Relaxed surfaces of Ca2LaN2 (R-3m)

Miller indices refer to the conventional cell with roughly a = 3.7 Å, c = 28.5 Å. A slab's termination, or an adsorbate's site, needn't be the most stable one. Unless it was free, the lattice is the bulk crystal's, which may come from another functional.

A (0001) slab (2 Ca, 1 La and 2 N atoms), relaxed in RPBE:
5
Lattice="3.6457 0 0 -1.8228 3.1572 0 0 0 21.264" pbc="T T F"
Ca 0 0 7.806
N 1.823 1.052 9.031
La 0 2.105 10.632
N 0 0 12.233
Ca 1.823 1.052 13.458

A (0001) slab with N added as an adsorbate (6 Ca, 3 La and 7 N atoms), relaxed in RPBE with the first 9 atoms held:
16
Lattice="0 6.3145 0 -5.4685 3.1572 0 0 0 21.264" pbc="T T F"
Ca 0 0 6.556
Ca -1.823 3.157 6.556
Ca -3.646 6.314 6.556
N -1.823 1.052 7.781
N -3.646 4.21 7.781
N 0 4.21 7.781
La -3.646 2.105 9.382
La 0 2.105 9.382
La -1.823 5.262 9.382
N 0 0 10.879
N -1.823 3.157 10.925
N -3.646 6.315 10.925
N 0 0 12.336
Ca -1.934 1.116 12.25
Ca 0 4.082 12.251
Ca -3.535 4.274 12.251

A (0001) slab with N added as an adsorbate (6 Ca, 3 La and 7 N atoms), relaxed in RPBE with the first 9 atoms held:
16
Lattice="0 6.3145 0 -5.4685 3.1572 0 0 0 21.264" pbc="T T F"
Ca 0 0 6.556
Ca -1.823 3.157 6.556
Ca -3.646 6.314 6.556
N -1.823 1.052 7.781
N -3.646 4.21 7.781
N 0 4.21 7.781
La -3.646 2.105 9.382
La 0 2.105 9.382
La -1.823 5.262 9.382
N -3.646 6.627 10.706
N -1.719 2.855 11.028
N -0.104 6.013 11.028
N -3.646 5.518 11.465
Ca -0.032 3.933 12.181
Ca -1.791 7.091 12.181
Ca -3.646 3.619 12.368

A (0001) slab with C added as an adsorbate (1 C, 6 Ca, 3 La and 6 N atoms), relaxed in RPBE with the first 9 atoms held:
16
Lattice="0 6.3145 0 -5.4685 3.1572 0 0 0 21.264" pbc="T T F"
Ca 0 0 6.556
Ca -1.823 3.157 6.556
Ca -3.646 6.314 6.556
N -1.823 1.052 7.781
N -3.646 4.21 7.781
N 0 4.21 7.781
La -3.646 2.105 9.382
La 0 2.105 9.382
La -1.823 5.262 9.382
N -0.082 0.047 10.831
N -1.779 3.171 10.969
N -3.636 6.27 10.969
C -5.33 3.077 12.092
Ca -2.004 1.157 12.306
Ca -3.306 4.335 12.431
Ca -5.408 7.01 12.431

A (0001) slab with C added as an adsorbate (1 C, 6 Ca, 3 La and 6 N atoms), relaxed in RPBE with the first 9 atoms held:
16
Lattice="0 6.3145 0 -5.4685 3.1572 0 0 0 21.264" pbc="T T F"
Ca 0 0 6.556
Ca -1.823 3.157 6.556
Ca -3.646 6.314 6.556
N -1.823 1.052 7.781
N -3.646 4.21 7.781
N 0 4.21 7.781
La -3.646 2.105 9.382
La 0 2.105 9.382
La -1.823 5.262 9.382
N -5.186 2.994 10.928
N -2.043 3.364 11.016
N -3.935 6.401 11.016
C -0.646 0.373 11.618
Ca -0.278 4.131 12.278
Ca -3.717 4.49 12.278
Ca -2.444 1.411 12.494

A (0001) slab (6 Ca, 3 La and 6 N atoms), relaxed in RPBE with the first 9 atoms held:
15
Lattice="0 6.3145 0 -5.4685 3.1572 0 0 0 21.264" pbc="T T F"
Ca 0 0 6.556
Ca -1.823 3.157 6.556
Ca -3.646 6.314 6.556
N -1.823 1.052 7.781
N -3.646 4.21 7.781
N 0 4.21 7.781
La -3.646 2.105 9.382
La 0 2.105 9.382
La -1.823 5.262 9.382
N -5.465 3.155 10.978
N -1.817 3.155 10.985
N -3.641 6.31 10.985
Ca -1.82 1.051 12.208
Ca -3.644 4.209 12.208
Ca -5.467 7.365 12.208

A (0001) slab with O added as an adsorbate (6 Ca, 3 La, 6 N and 1 O atoms), relaxed in RPBE with the first 9 atoms held:
16
Lattice="0 6.3145 0 -5.4685 3.1572 0 0 0 21.264" pbc="T T F"
Ca 0 0 6.556
Ca -1.823 3.157 6.556
Ca -3.646 6.314 6.556
N -1.823 1.052 7.781
N -3.646 4.21 7.781
N 0 4.21 7.781
La -3.646 2.105 9.382
La 0 2.105 9.382
La -1.823 5.262 9.382
N -1.848 3.172 10.835
N -3.621 6.329 10.835
N 0 6.288 10.833
Ca -1.651 1.152 12.209
Ca 0 4.011 12.21
Ca -3.817 4.31 12.209
O 0 2.105 13.302

A (0001) slab with O added as an adsorbate (6 Ca, 3 La, 6 N and 1 O atoms), relaxed in RPBE with the first 9 atoms held:
16
Lattice="0 6.3145 0 -5.4685 3.1572 0 0 0 21.264" pbc="T T F"
Ca 0 0 6.556
Ca -1.823 3.157 6.556
Ca -3.646 6.314 6.556
N -1.823 1.052 7.781
N -3.646 4.21 7.781
N 0 4.21 7.781
La -3.646 2.105 9.382
La 0 2.105 9.382
La -1.823 5.262 9.382
N 0 0 10.499
N -1.823 3.157 11.049
N -3.646 6.314 11.049
Ca -1.676 0.968 12.239
Ca -3.792 4.125 12.239
Ca 0 4.379 12.239
O 0 0 13.35

A (0001) slab (4 Ca, 2 La and 4 N atoms), relaxed in r2SCAN+rVV10:
10
Lattice="3.663 0 0 -1.8315 3.1723 0 0 0 30.6765" pbc="T T F"
Ca 0 0 7.909
N 1.832 1.057 9.046
La 0 2.115 10.682
N 0 0 12.151
Ca 1.832 1.057 13.467
Ca 0 2.115 17.209
N 0 0 18.526
La 1.832 1.057 19.994
N 0 2.115 21.631
Ca 0 0 22.767

A (0 1 -1 11) slab (12 Ca, 6 La and 12 N atoms), relaxed in r2SCAN+rVV10:
30
Lattice="3.663 0 0 1.8315 15.0071 0 0 0 27.2944" pbc="T T F"
Ca 3.663 4.459 7.895
N 1.832 5.929 8.358
La 3.663 7.734 8.698
N 1.832 9.44 9.385
Ca 3.663 10.948 9.566
Ca 1.832 1.817 9.817
N 3.663 3.325 10.042
La 1.832 5.231 10.68
N 3.663 6.985 11.112
Ca 1.832 8.588 11.559
Ca 1.832 14.316 11.827
N 1.832 0.93 12.115
La 3.663 2.718 12.641
N 1.832 4.516 13.211
Ca 3.663 6.117 13.508
Ca 3.663 11.858 13.786
N 1.832 13.459 14.083
La 1.832 0.25 14.654
N 3.663 2.038 15.179
Ca 1.832 3.659 15.467
Ca 1.832 9.387 15.735
N 3.663 10.99 16.183
La 1.832 12.744 16.614
N 3.663 14.65 17.252
Ca 3.663 1.151 17.478
Ca 3.663 7.027 17.728
N 1.832 8.535 17.909
La 3.663 10.242 18.596
N 1.832 12.046 18.936
Ca 3.663 13.516 19.4
